Relaxed structures from a DFT study of Co(CO)(NO) adsorbed on Si-terminated CoSi2(111)

They can include metastable forms and reference structures, such as a clean host or a free molecule. Learned potentials proposed many of the starting structures, and made any amorphous part.

A slab (CCo37NO2Si72), relaxed in rev-vdW-DF2 with the first 54 atoms held:
113
Lattice="11.3475 0 0 -5.6737 9.8272 0 0 0 27.5" pbc="T T F"
Si 0 2.184 6
Si 3.783 2.184 6
Si 7.565 2.184 6
Si -1.891 5.46 6
Si 1.891 5.46 6
Si 5.674 5.46 6
Si -3.782 8.735 6
Si 0 8.735 6
Si 3.783 8.735 6
Co 1.891 1.092 6.772
Co 5.674 1.092 6.772
Co 9.456 1.092 6.772
Co 0 4.368 6.772
Co 3.783 4.368 6.772
Co 7.565 4.368 6.772
Co -1.891 7.643 6.772
Co 1.891 7.643 6.772
Co 5.674 7.643 6.772
Si 0 0 7.544
Si 3.783 0 7.544
Si 7.565 0 7.544
Si -1.891 3.276 7.544
Si 1.891 3.276 7.544
Si 5.674 3.276 7.544
Si -3.783 6.552 7.544
Si 0 6.552 7.544
Si 3.783 6.552 7.544
Si 1.891 1.092 9.088
Si 5.674 1.092 9.088
Si 9.456 1.092 9.088
Si 0 4.368 9.088
Si 3.783 4.368 9.088
Si 7.565 4.368 9.088
Si -1.891 7.643 9.088
Si 1.891 7.643 9.088
Si 5.674 7.643 9.088
Co 0 0 9.861
Co 3.783 0 9.861
Co 7.565 0 9.861
Co -1.891 3.276 9.861
Co 1.891 3.276 9.861
Co 5.674 3.276 9.861
Co -3.783 6.552 9.861
Co 0 6.552 9.861
Co 3.783 6.552 9.861
Si 0 2.184 10.633
Si 3.783 2.184 10.633
Si 7.565 2.184 10.633
Si -1.891 5.46 10.633
Si 1.891 5.46 10.633
Si 5.674 5.46 10.633
Si -3.782 8.735 10.633
Si 0 8.735 10.633
Si 3.783 8.735 10.633
Si -1.857 3.26 12.184
Si 1.923 3.259 12.194
Si 5.696 3.262 12.175
Si -3.75 6.531 12.182
Si 0.045 6.519 12.204
Si 3.783 6.54 12.184
Si -5.644 9.809 12.192
Si -1.843 9.801 12.195
Si 1.926 9.815 12.192
Co 0.028 2.169 12.933
Co 3.818 2.166 12.942
Co 7.584 2.174 12.933
Co -1.853 5.442 12.948
Co 5.667 5.455 12.91
Co -3.745 8.714 12.936
Co 0.051 8.705 12.944
Co 3.801 8.727 12.945
Co 1.918 5.423 12.984
Si 1.91 1.08 13.701
Si 5.703 1.068 13.714
Si 9.47 1.092 13.712
Si 7.577 4.367 13.652
Si -1.857 7.626 13.717
Si 5.694 7.65 13.702
Si 0.007 4.346 13.758
Si 3.801 4.333 13.753
Si 1.929 7.613 13.755
Si 5.62 5.514 15.146
Si 3.806 2.144 15.236
Si 0.039 2.162 15.248
Si 7.582 2.199 15.232
Si -3.749 8.74 15.241
Si -1.914 5.421 15.286
Si 1.933 5.382 15.315
Si 0.075 8.683 15.26
Si 3.814 8.741 15.265
Co 7.454 4.443 15.938
Co 5.721 1.034 16.021
Co 1.929 1.081 16.007
Co 9.465 1.126 16.01
Co -1.818 7.63 16.026
Co 5.691 7.654 16.011
Co -0.036 4.321 16.085
Co 3.903 4.305 16.113
Co 1.966 7.575 16.085
Si 0.007 0.02 16.678
Si 1.914 3.259 16.724
Si 0.037 6.522 16.715
Si -3.686 6.717 16.744
Si -1.868 9.809 16.68
Si 1.939 9.79 16.687
Si 3.854 6.521 16.803
Si 9.334 3.275 16.866
Si 5.614 3.021 16.974
Co 5.969 5.528 17.568
N 7.015 3.892 17.674
O 8.23 3.468 18.282
C 5.76 6.11 19.207
O 5.661 6.518 20.281

A slab (CCo37NO2Si72), relaxed in rev-vdW-DF2 with the first 54 atoms held:
113
Lattice="11.3475 0 0 -5.6737 9.8272 0 0 0 27.5" pbc="T T F"
Si 0 2.184 6
Si 3.783 2.184 6
Si 7.565 2.184 6
Si -1.891 5.46 6
Si 1.891 5.46 6
Si 5.674 5.46 6
Si -3.782 8.735 6
Si 0 8.735 6
Si 3.783 8.735 6
Co 1.891 1.092 6.772
Co 5.674 1.092 6.772
Co 9.456 1.092 6.772
Co 0 4.368 6.772
Co 3.783 4.368 6.772
Co 7.565 4.368 6.772
Co -1.891 7.643 6.772
Co 1.891 7.643 6.772
Co 5.674 7.643 6.772
Si 0 0 7.544
Si 3.783 0 7.544
Si 7.565 0 7.544
Si -1.891 3.276 7.544
Si 1.891 3.276 7.544
Si 5.674 3.276 7.544
Si -3.783 6.552 7.544
Si 0 6.552 7.544
Si 3.783 6.552 7.544
Si 1.891 1.092 9.088
Si 5.674 1.092 9.088
Si 9.456 1.092 9.088
Si 0 4.368 9.088
Si 3.783 4.368 9.088
Si 7.565 4.368 9.088
Si -1.891 7.643 9.088
Si 1.891 7.643 9.088
Si 5.674 7.643 9.088
Co 0 0 9.861
Co 3.783 0 9.861
Co 7.565 0 9.861
Co -1.891 3.276 9.861
Co 1.891 3.276 9.861
Co 5.674 3.276 9.861
Co -3.783 6.552 9.861
Co 0 6.552 9.861
Co 3.783 6.552 9.861
Si 0 2.184 10.633
Si 3.783 2.184 10.633
Si 7.565 2.184 10.633
Si -1.891 5.46 10.633
Si 1.891 5.46 10.633
Si 5.674 5.46 10.633
Si -3.782 8.735 10.633
Si 0 8.735 10.633
Si 3.783 8.735 10.633
Si -1.862 3.257 12.191
Si 1.927 3.264 12.194
Si 5.698 3.263 12.194
Si -3.756 6.539 12.192
Si 0.033 6.538 12.191
Si 3.81 6.538 12.175
Si -5.642 9.813 12.185
Si -1.861 9.806 12.195
Si 1.915 9.812 12.184
Co 0.037 2.171 12.942
Co 3.81 2.162 12.938
Co 7.583 2.169 12.941
Co -1.866 5.447 12.937
Co 1.921 5.45 12.948
Co 5.696 5.451 12.946
Co -3.76 8.723 12.946
Co 0.03 8.72 12.947
Co 3.806 8.724 12.927
Si 1.914 1.077 13.73
Si 5.696 1.076 13.729
Si 9.479 1.093 13.691
Si 0.021 4.359 13.701
Si 3.805 4.355 13.71
Si 7.585 4.357 13.7
Si -1.87 7.634 13.706
Si 1.914 7.631 13.715
Si 5.693 7.632 13.712
Si 3.806 2.141 15.245
Si 3.805 8.747 15.182
Si 0.023 2.177 15.259
Si 7.588 2.176 15.257
Si -1.868 5.455 15.256
Si 1.911 5.454 15.26
Si 5.697 5.454 15.259
Si -3.773 8.721 15.26
Si 0.036 8.721 15.261
Co 9.479 1.086 15.984
Co 3.802 4.315 16.009
Co 0.028 4.367 16.005
Co 7.577 4.365 16.001
Co -1.871 7.643 16.006
Co 1.965 7.652 16.025
Co 5.641 7.653 16.022
Co 1.911 1.077 16.053
Co 5.698 1.076 16.053
Si 0.046 0.021 16.74
Si 7.556 0.022 16.744
Si -1.876 3.285 16.66
Si 1.902 3.264 16.688
Si 5.695 3.265 16.688
Si 3.799 6.426 16.735
Si -3.772 6.556 16.67
Si 0.019 6.556 16.67
Si -1.876 9.817 16.705
Co 3.801 8.85 17.644
N 3.806 7.2 18.421
C 9.482 0.048 19.064
O 3.81 6.777 19.557
O 9.488 0.727 19.994

A slab (CCo37NO2Si72), relaxed in rev-vdW-DF2 with the first 54 atoms held:
113
Lattice="11.3475 0 0 -5.6737 9.8272 0 0 0 27.5" pbc="T T F"
Si 0 2.184 6
Si 3.783 2.184 6
Si 7.565 2.184 6
Si -1.891 5.46 6
Si 1.891 5.46 6
Si 5.674 5.46 6
Si -3.782 8.735 6
Si 0 8.735 6
Si 3.783 8.735 6
Co 1.891 1.092 6.772
Co 5.674 1.092 6.772
Co 9.456 1.092 6.772
Co 0 4.368 6.772
Co 3.783 4.368 6.772
Co 7.565 4.368 6.772
Co -1.891 7.643 6.772
Co 1.891 7.643 6.772
Co 5.674 7.643 6.772
Si 0 0 7.544
Si 3.783 0 7.544
Si 7.565 0 7.544
Si -1.891 3.276 7.544
Si 1.891 3.276 7.544
Si 5.674 3.276 7.544
Si -3.783 6.552 7.544
Si 0 6.552 7.544
Si 3.783 6.552 7.544
Si 1.891 1.092 9.088
Si 5.674 1.092 9.088
Si 9.456 1.092 9.088
Si 0 4.368 9.088
Si 3.783 4.368 9.088
Si 7.565 4.368 9.088
Si -1.891 7.643 9.088
Si 1.891 7.643 9.088
Si 5.674 7.643 9.088
Co 0 0 9.861
Co 3.783 0 9.861
Co 7.565 0 9.861
Co -1.891 3.276 9.861
Co 1.891 3.276 9.861
Co 5.674 3.276 9.861
Co -3.783 6.552 9.861
Co 0 6.552 9.861
Co 3.783 6.552 9.861
Si 0 2.184 10.633
Si 3.783 2.184 10.633
Si 7.565 2.184 10.633
Si -1.891 5.46 10.633
Si 1.891 5.46 10.633
Si 5.674 5.46 10.633
Si -3.782 8.735 10.633
Si 0 8.735 10.633
Si 3.783 8.735 10.633
Si 3.811 0.001 12.199
Si -1.866 3.264 12.184
Si 1.923 3.264 12.188
Si 5.695 3.258 12.184
Si -3.766 6.532 12.189
Si 0.041 6.529 12.2
Si 3.802 6.535 12.185
Si -5.645 9.809 12.184
Si 1.914 9.808 12.188
Co 0.025 2.17 12.921
Co 7.585 2.168 12.927
Co -1.868 5.45 12.932
Co 5.681 5.439 12.939
Co -3.755 8.718 12.933
Co 0.024 8.72 12.94
Co 3.805 8.719 12.929
Co 3.811 2.189 12.973
Co 1.933 5.441 12.975
Si 1.912 1.08 13.705
Si 5.697 1.078 13.729
Si 9.477 1.082 13.687
Si 0.019 4.357 13.704
Si 7.586 4.354 13.703
Si -1.871 7.633 13.726
Si 1.912 7.637 13.73
Si 5.693 7.637 13.705
Si 3.8 4.354 13.779
Si 0 2.164 15.216
Si 7.599 2.17 15.218
Si -1.885 5.445 15.242
Si 5.659 5.432 15.191
Si -3.773 8.718 15.243
Si 3.804 8.744 15.22
Si 3.803 2.201 15.298
Si 1.933 5.44 15.299
Si 0.018 8.723 15.253
Co 1.907 1.071 16.002
Co 5.682 1.074 16.047
Co 9.471 1.085 15.995
Co 0.005 4.365 16.001
Co 7.551 4.382 16.009
Co -1.877 7.633 16.05
Co 5.696 7.599 16.013
Co 1.897 7.63 16.051
Co 3.788 4.353 16.273
Si 7.589 0 16.685
Si 1.794 3.204 16.668
Si 9.461 3.265 16.675
Si -0.006 6.538 16.696
Si -3.742 6.561 16.71
Si -5.669 9.818 16.675
Si -1.893 9.809 16.691
Si 5.862 3.139 16.794
Si 3.776 6.769 16.801
Co 5.556 5.374 17.608
N 3.997 4.5 18.069
O 3.464 4.203 19.103
C 6.239 5.753 19.197
O 6.666 5.991 20.239

A slab (CCo37NO2Si72), relaxed in rev-vdW-DF2 with the first 54 atoms held:
113
Lattice="11.3475 0 0 -5.6737 9.8272 0 0 0 27.5" pbc="T T F"
Si 0 2.184 6
Si 3.783 2.184 6
Si 7.565 2.184 6
Si -1.891 5.46 6
Si 1.891 5.46 6
Si 5.674 5.46 6
Si -3.782 8.735 6
Si 0 8.735 6
Si 3.783 8.735 6
Co 1.891 1.092 6.772
Co 5.674 1.092 6.772
Co 9.456 1.092 6.772
Co 0 4.368 6.772
Co 3.783 4.368 6.772
Co 7.565 4.368 6.772
Co -1.891 7.643 6.772
Co 1.891 7.643 6.772
Co 5.674 7.643 6.772
Si 0 0 7.544
Si 3.783 0 7.544
Si 7.565 0 7.544
Si -1.891 3.276 7.544
Si 1.891 3.276 7.544
Si 5.674 3.276 7.544
Si -3.783 6.552 7.544
Si 0 6.552 7.544
Si 3.783 6.552 7.544
Si 1.891 1.092 9.088
Si 5.674 1.092 9.088
Si 9.456 1.092 9.088
Si 0 4.368 9.088
Si 3.783 4.368 9.088
Si 7.565 4.368 9.088
Si -1.891 7.643 9.088
Si 1.891 7.643 9.088
Si 5.674 7.643 9.088
Co 0 0 9.861
Co 3.783 0 9.861
Co 7.565 0 9.861
Co -1.891 3.276 9.861
Co 1.891 3.276 9.861
Co 5.674 3.276 9.861
Co -3.783 6.552 9.861
Co 0 6.552 9.861
Co 3.783 6.552 9.861
Si 0 2.184 10.633
Si 3.783 2.184 10.633
Si 7.565 2.184 10.633
Si -1.891 5.46 10.633
Si 1.891 5.46 10.633
Si 5.674 5.46 10.633
Si -3.782 8.735 10.633
Si 0 8.735 10.633
Si 3.783 8.735 10.633
Si -1.872 3.259 12.182
Si 1.914 3.261 12.187
Si 5.706 3.266 12.192
Si -3.757 6.535 12.171
Si 0.017 6.531 12.186
Si 3.823 6.53 12.197
Si -5.653 9.803 12.19
Si -1.861 9.812 12.188
Si 1.908 9.824 12.198
Co 0.015 2.16 12.928
Co 3.808 2.172 12.929
Co -1.883 5.438 12.947
Co 1.921 5.45 12.934
Co -3.756 8.72 12.933
Co 0.019 8.715 12.947
Co 3.795 8.72 12.933
Co 7.589 2.187 12.966
Co 5.719 5.443 12.971
Si 1.91 1.087 13.689
Si 5.691 1.08 13.707
Si 9.471 1.08 13.723
Si 0.028 4.348 13.686
Si 3.807 4.359 13.705
Si -1.879 7.635 13.717
Si 1.903 7.63 13.724
Si 5.691 7.64 13.703
Si 7.584 4.354 13.777
Si 0.022 2.17 15.234
Si 3.801 2.17 15.241
Si 1.913 5.444 15.246
Si -1.874 5.453 15.193
Si 3.763 8.73 15.239
Si -3.769 8.766 15.22
Si 7.593 2.205 15.287
Si 5.725 5.45 15.284
Si -0.01 8.711 15.263
Co 1.909 1.089 15.997
Co 5.699 1.075 16.006
Co 9.463 1.068 16.042
Co 0.023 4.356 15.973
Co 3.817 4.373 16.006
Co -1.913 7.594 16.037
Co 1.881 7.626 16.049
Co 5.652 7.667 16
Co 7.623 4.382 16.194
Si 0.016 0.009 16.679
Si 5.643 3.23 16.67
Si 1.922 3.269 16.657
Si 0.025 6.539 16.734
Si 3.779 6.553 16.681
Si -1.883 9.819 16.68
Si 1.896 9.806 16.699
Si -1.791 3.16 16.779
Si -3.865 6.723 16.754
Co -1.82 5.283 17.592
N 7.717 5.409 18.027
O 7.083 5.07 19.034
C -1.071 5.152 19.178
O -0.565 5.028 20.205

A slab (CCo37NO2Si72), relaxed in rev-vdW-DF2 with the first 54 atoms held:
113
Lattice="11.3475 0 0 -5.6737 9.8272 0 0 0 27.5" pbc="T T F"
Si 0 2.184 6
Si 3.783 2.184 6
Si 7.565 2.184 6
Si -1.891 5.46 6
Si 1.891 5.46 6
Si 5.674 5.46 6
Si -3.782 8.735 6
Si 0 8.735 6
Si 3.783 8.735 6
Co 1.891 1.092 6.772
Co 5.674 1.092 6.772
Co 9.456 1.092 6.772
Co 0 4.368 6.772
Co 3.783 4.368 6.772
Co 7.565 4.368 6.772
Co -1.891 7.643 6.772
Co 1.891 7.643 6.772
Co 5.674 7.643 6.772
Si 0 0 7.544
Si 3.783 0 7.544
Si 7.565 0 7.544
Si -1.891 3.276 7.544
Si 1.891 3.276 7.544
Si 5.674 3.276 7.544
Si -3.783 6.552 7.544
Si 0 6.552 7.544
Si 3.783 6.552 7.544
Si 1.891 1.092 9.088
Si 5.674 1.092 9.088
Si 9.456 1.092 9.088
Si 0 4.368 9.088
Si 3.783 4.368 9.088
Si 7.565 4.368 9.088
Si -1.891 7.643 9.088
Si 1.891 7.643 9.088
Si 5.674 7.643 9.088
Co 0 0 9.861
Co 3.783 0 9.861
Co 7.565 0 9.861
Co -1.891 3.276 9.861
Co 1.891 3.276 9.861
Co 5.674 3.276 9.861
Co -3.783 6.552 9.861
Co 0 6.552 9.861
Co 3.783 6.552 9.861
Si 0 2.184 10.633
Si 3.783 2.184 10.633
Si 7.565 2.184 10.633
Si -1.891 5.46 10.633
Si 1.891 5.46 10.633
Si 5.674 5.46 10.633
Si -3.782 8.735 10.633
Si 0 8.735 10.633
Si 3.783 8.735 10.633
Si -1.865 3.271 12.189
Si 1.914 3.26 12.184
Si 5.705 3.26 12.184
Si -3.758 6.543 12.185
Si 0.026 6.542 12.184
Si 3.811 6.542 12.188
Si -5.634 9.803 12.2
Si -1.865 9.806 12.188
Si 1.905 9.802 12.199
Co 0.02 2.169 12.932
Co 3.808 2.169 12.921
Co 7.594 2.169 12.934
Co 5.7 5.448 12.929
Co -1.869 5.464 12.939
Co 1.915 5.45 12.927
Co 3.808 8.722 12.939
Co -3.745 8.708 12.975
Co 0.011 8.708 12.973
Si 1.91 1.081 13.705
Si 5.695 1.08 13.705
Si 9.476 1.079 13.726
Si 0.023 4.356 13.702
Si 3.802 4.355 13.687
Si 7.581 4.355 13.706
Si 1.916 7.631 13.729
Si 5.69 7.629 13.73
Si -1.87 7.636 13.779
Si 0.017 2.185 15.242
Si 3.801 2.194 15.216
Si 7.585 2.185 15.243
Si 1.922 5.437 15.218
Si 5.678 5.436 15.22
Si -1.874 5.486 15.191
Si -3.744 8.709 15.299
Si -0.004 8.709 15.298
Si 3.803 8.726 15.253
Co 1.897 1.089 16.001
Co 5.701 1.089 16.002
Co 9.473 1.085 16.05
Co -0.018 4.373 16.008
Co 3.798 4.359 15.995
Co 7.616 4.371 16.014
Co 1.912 7.646 16.047
Co 5.689 7.645 16.051
Co -1.876 7.646 16.273
Si 0.009 0.012 16.696
Si 7.581 0.011 16.69
Si 3.797 0.12 16.668
Si 9.47 3.236 16.71
Si 1.903 3.277 16.675
Si 5.685 3.276 16.676
Si 3.795 6.531 16.685
Si 7.374 6.449 16.802
Si 0.213 6.457 16.793
Co -1.869 5.604 17.608
N -1.904 7.391 18.069
O -1.917 8 19.103
C -1.832 4.821 19.196
O -1.801 4.33 20.237
